Relaxed structures: P63/mmc MoS2(0001) on I-42d ZnSnAs2(110)

11 cells of MoS2(0001) on 2 of ZnSnAs2(110), with [5-4-10] along [1-10]; the film is strained by +3.8% and −2.7% in the plane and +0.4% along its normal. The learned potential PET-MAD placed the film on the substrate, for up to three pairs of terminations. DFT then relaxed up to 6 Å on each side of the interface, with the rest of the substrate held and the rest of the film rigid, and the same atoms of each slab alone.

The interface (44 As, 44 Mo, 88 S, 22 Sn and 22 Zn atoms), relaxed in r2SCAN+rVV10:
220
Lattice="4.7749 6.7572 0 -9.5624 6.7572 0 0 0 60.48" pbc="T T F"
As -6.959 7.546 7.295
As 0.21 7.546 7.295
As -2.312 4.075 7.351
As -4.705 10.832 7.351
Sn -9.188 6.585 7.979
Sn -2.019 6.585 7.979
Zn -6.889 9.847 8.014
Zn 0.28 9.847 8.014
As -5.923 4.325 9.53
As 1.245 4.325 9.53
Zn -6.056 6.801 9.477
Zn 1.112 6.801 9.477
Sn -1.184 3.35 9.602
Sn -3.578 10.108 9.602
As -3.691 7.495 9.736
As 3.478 7.495 9.736
As -7.218 7.519 11.565
As -0.05 7.519 11.565
Sn -4.774 3.385 11.687
Zn -2.385 6.745 11.705
Sn -7.168 10.142 11.687
Zn -4.779 13.503 11.705
As -2.319 4.293 11.793
As -4.713 11.051 11.793
As -1.139 0.924 13.653
As -3.533 7.681 13.653
Zn -1.197 3.379 13.75
As 1.136 4.144 13.847
Sn -5.978 6.757 13.75
Sn 1.191 6.757 13.75
Zn -3.591 10.136 13.75
As -1.258 10.901 13.847
As -2.448 4.144 15.721
As -4.842 10.901 15.721
Sn 0 0 15.819
Zn -4.781 3.379 15.819
Zn 2.388 3.379 15.819
Sn -2.394 6.757 15.819
As -7.117 7.681 15.916
As 0.051 7.681 15.916
As -5.92 4.303 17.79
As 1.248 4.303 17.79
Sn -1.197 3.379 17.887
Zn -5.978 6.757 17.887
Zn 1.191 6.757 17.887
Sn -3.591 10.136 17.887
As -3.645 7.522 17.984
As 3.523 7.522 17.984
As -7.229 7.522 19.858
As -0.061 7.522 19.858
Zn 0 0 19.956
Sn -4.781 3.379 19.956
Sn 2.388 3.379 19.956
Zn -2.394 6.757 19.956
As -2.336 4.303 20.053
As -4.73 11.06 20.053
As -1.139 0.924 21.927
As -3.533 7.681 21.927
Zn -1.197 3.379 22.024
Sn -5.978 6.757 22.024
Sn 1.191 6.757 22.024
Zn -3.591 10.136 22.024
As 1.136 4.144 22.121
As -1.258 10.901 22.121
As -2.423 4.122 24.003
As -4.844 10.893 23.974
Zn -4.758 3.377 24.072
Zn 2.386 3.384 24.088
Sn -2.394 6.737 24.076
Sn 4.766 6.75 24.083
As -7.122 7.681 24.2
As 0.052 7.672 24.204
As -5.92 4.37 26.042
As 1.251 4.354 26.089
Sn -3.565 10.122 26.127
Sn -1.177 3.36 26.196
As -3.666 7.508 26.231
As 3.489 7.498 26.249
Zn -6.047 6.84 26.263
Zn 1.105 6.827 26.282
Zn -9.208 6.551 27.747
Zn -2.043 6.574 27.759
Sn -6.878 9.82 27.825
Sn 0.26 9.846 27.794
As -2.253 4.214 28.434
As -4.588 10.932 28.39
As -7.061 7.379 28.456
As 0.101 7.412 28.472
S -1.177 2.748 31.569
S 1.864 3.367 31.568
S -6.4 4.601 31.564
S -3.359 5.218 31.575
S -0.318 5.818 31.564
S 2.734 6.438 31.568
S -8.58 7.045 31.582
S -5.521 7.672 31.584
S -2.493 8.285 31.564
S 0.555 8.909 31.576
S -4.668 10.745 31.61
Mo 0.548 2.12 33.122
Mo -4.667 3.969 33.124
Mo -1.625 4.573 33.118
Mo 1.414 5.197 33.116
Mo -6.839 6.425 33.122
Mo -3.796 7.04 33.131
Mo -0.756 7.65 33.11
Mo 2.285 8.265 33.118
Mo -5.971 9.49 33.136
Mo -2.932 10.109 33.126
Mo -5.109 12.564 33.144
S -1.182 2.752 34.67
S 1.853 3.373 34.67
S -6.396 4.6 34.671
S -3.352 5.209 34.672
S -0.317 5.826 34.662
S 2.715 6.443 34.674
S -8.567 7.058 34.678
S -5.528 7.664 34.681
S -2.479 8.283 34.67
S 0.551 8.895 34.666
S -4.66 10.735 34.689
S 0.55 2.071 37.785
S -4.664 3.913 37.785
S -1.623 4.528 37.785
S 1.418 5.142 37.785
S -6.838 6.37 37.785
S -3.797 6.985 37.785
S -0.756 7.599 37.785
S 2.285 8.213 37.785
S -5.971 9.442 37.785
S -2.93 10.056 37.785
S -5.104 12.514 37.785
Mo -1.179 2.7 39.337
Mo 1.862 3.315 39.337
Mo -6.394 4.543 39.337
Mo -3.353 5.157 39.337
Mo -0.312 5.772 39.337
Mo 2.729 6.386 39.337
Mo -8.568 7 39.337
Mo -5.527 7.615 39.337
Mo -2.486 8.229 39.337
Mo 0.555 8.843 39.337
Mo -4.66 10.686 39.337
S 0.551 2.071 40.89
S -4.663 3.914 40.89
S -1.622 4.529 40.89
S 1.418 5.143 40.89
S -6.837 6.371 40.89
S -3.796 6.986 40.89
S -0.755 7.6 40.89
S 2.286 8.214 40.89
S -5.97 9.443 40.89
S -2.929 10.057 40.89
S -5.103 12.514 40.89
S -1.186 2.701 44.011
S 1.855 3.315 44.011
S -6.401 4.544 44.011
S -3.36 5.158 44.011
S -0.319 5.772 44.011
S 2.722 6.387 44.011
S -8.575 7.001 44.011
S -5.534 7.615 44.011
S -2.493 8.23 44.011
S 0.548 8.844 44.011
S -4.667 10.687 44.011
Mo 0.544 2.071 45.563
Mo -4.671 3.914 45.563
Mo -1.63 4.528 45.563
Mo 1.411 5.143 45.563
Mo -6.844 6.371 45.563
Mo -3.804 6.986 45.563
Mo -0.763 7.6 45.563
Mo 2.278 8.214 45.563
Mo -5.977 9.443 45.563
Mo -2.937 10.057 45.563
Mo -5.11 12.514 45.563
S -1.187 2.701 47.116
S 1.854 3.315 47.116
S -6.401 4.544 47.116
S -3.36 5.158 47.116
S -0.319 5.772 47.116
S 2.721 6.387 47.116
S -8.575 7.001 47.116
S -5.534 7.615 47.116
S -2.493 8.229 47.116
S 0.548 8.844 47.116
S -4.667 10.687 47.116
S 0.533 2.058 50.165
S -4.681 3.901 50.165
S -1.641 4.515 50.165
S 1.4 5.129 50.165
S -6.855 6.358 50.165
S -3.814 6.972 50.165
S -0.773 7.586 50.165
S 2.267 8.2 50.165
S -5.988 9.429 50.165
S -2.947 10.043 50.165
S -5.121 12.501 50.165
Mo -1.194 2.689 51.718
Mo 1.847 3.303 51.718
Mo -6.409 4.532 51.718
Mo -3.368 5.146 51.718
Mo -0.327 5.761 51.718
Mo 2.714 6.375 51.718
Mo -8.583 6.989 51.718
Mo -5.542 7.604 51.718
Mo -2.501 8.218 51.718
Mo 0.54 8.832 51.718
Mo -4.675 10.675 51.718
S 0.536 2.059 53.27
S -4.679 3.902 53.27
S -1.638 4.516 53.27
S 1.403 5.13 53.27
S -6.853 6.359 53.27
S -3.812 6.973 53.27
S -0.771 7.588 53.27
S 2.27 8.202 53.27
S -5.986 9.431 53.27
S -2.945 10.045 53.27
S -5.119 12.502 53.27

The strained slab of P63/mmc MoS2(0001) alone (44 Mo and 88 S atoms), relaxed in r2SCAN+rVV10:
132
Lattice="4.7749 6.7572 0 -9.5624 6.7572 0 0 0 35.84" pbc="T T F"
S -1.185 2.751 7.1
S 1.856 3.365 7.1
S -6.4 4.593 7.1
S -3.359 5.208 7.1
S -0.318 5.822 7.1
S 2.723 6.436 7.1
S -8.573 7.051 7.1
S -5.533 7.665 7.1
S -2.492 8.279 7.101
S 0.549 8.893 7.1
S -4.666 10.737 7.1
Mo 0.545 2.12 8.652
Mo -4.67 3.963 8.652
Mo -1.629 4.578 8.652
Mo 1.412 5.192 8.653
Mo -6.843 6.42 8.652
Mo -3.803 7.035 8.652
Mo -0.762 7.649 8.653
Mo 2.28 8.263 8.652
Mo -5.976 9.492 8.652
Mo -2.936 10.106 8.652
Mo -5.109 12.563 8.652
S -1.185 2.754 10.204
S 1.856 3.368 10.204
S -6.401 4.596 10.204
S -3.359 5.21 10.204
S -0.318 5.825 10.204
S 2.723 6.439 10.204
S -8.573 7.054 10.204
S -5.533 7.668 10.204
S -2.493 8.282 10.204
S 0.549 8.897 10.204
S -4.666 10.739 10.204
S 0.536 2.102 13.255
S -4.678 3.945 13.255
S -1.638 4.559 13.255
S 1.403 5.174 13.255
S -6.852 6.402 13.255
S -3.812 7.017 13.255
S -0.771 7.631 13.255
S 2.27 8.245 13.255
S -5.985 9.474 13.255
S -2.944 10.088 13.255
S -5.118 12.545 13.255
Mo -1.193 2.732 14.807
Mo 1.848 3.346 14.807
Mo -6.408 4.575 14.807
Mo -3.367 5.189 14.807
Mo -0.326 5.804 14.807
Mo 2.715 6.418 14.807
Mo -8.582 7.032 14.807
Mo -5.541 7.646 14.807
Mo -2.5 8.261 14.807
Mo 0.541 8.875 14.807
Mo -4.674 10.718 14.807
S 0.537 2.103 16.36
S -4.678 3.946 16.36
S -1.637 4.56 16.36
S 1.404 5.175 16.36
S -6.851 6.403 16.36
S -3.811 7.018 16.36
S -0.77 7.632 16.36
S 2.271 8.246 16.36
S -5.984 9.475 16.36
S -2.943 10.089 16.36
S -5.117 12.546 16.36
S -1.2 2.733 19.481
S 1.841 3.347 19.481
S -6.415 4.576 19.481
S -3.374 5.19 19.481
S -0.333 5.804 19.481
S 2.708 6.419 19.481
S -8.589 7.033 19.481
S -5.548 7.647 19.481
S -2.507 8.261 19.481
S 0.534 8.876 19.481
S -4.681 10.719 19.481
Mo 0.53 2.103 21.033
Mo -4.685 3.946 21.033
Mo -1.644 4.56 21.033
Mo 1.397 5.175 21.033
Mo -6.859 6.403 21.033
Mo -3.818 7.017 21.033
Mo -0.777 7.632 21.033
Mo 2.264 8.246 21.033
Mo -5.992 9.475 21.033
Mo -2.951 10.089 21.033
Mo -5.125 12.546 21.033
S -1.201 2.733 22.585
S 1.84 3.347 22.585
S -6.415 4.575 22.585
S -3.375 5.19 22.585
S -0.334 5.804 22.585
S 2.707 6.418 22.585
S -8.589 7.033 22.585
S -5.548 7.647 22.585
S -2.508 8.261 22.585
S 0.533 8.876 22.585
S -4.681 10.719 22.585
S 0.519 2.089 25.635
S -4.696 3.932 25.635
S -1.655 4.547 25.635
S 1.386 5.161 25.635
S -6.87 6.389 25.635
S -3.829 7.004 25.635
S -0.788 7.618 25.635
S 2.253 8.232 25.635
S -6.003 9.461 25.635
S -2.962 10.075 25.635
S -5.136 12.532 25.635
Mo -1.208 2.721 27.188
Mo 1.833 3.335 27.188
Mo -6.423 4.564 27.188
Mo -3.382 5.178 27.188
Mo -0.341 5.793 27.188
Mo 2.699 6.407 27.188
Mo -8.597 7.021 27.188
Mo -5.556 7.635 27.188
Mo -2.515 8.25 27.188
Mo 0.526 8.864 27.188
Mo -4.689 10.707 27.188
S 0.521 2.091 28.74
S -4.693 3.934 28.74
S -1.652 4.548 28.74
S 1.388 5.162 28.74
S -6.867 6.391 28.74
S -3.826 7.005 28.74
S -0.785 7.619 28.74
S 2.256 8.234 28.74
S -6 9.462 28.74
S -2.959 10.077 28.74
S -5.133 12.534 28.74
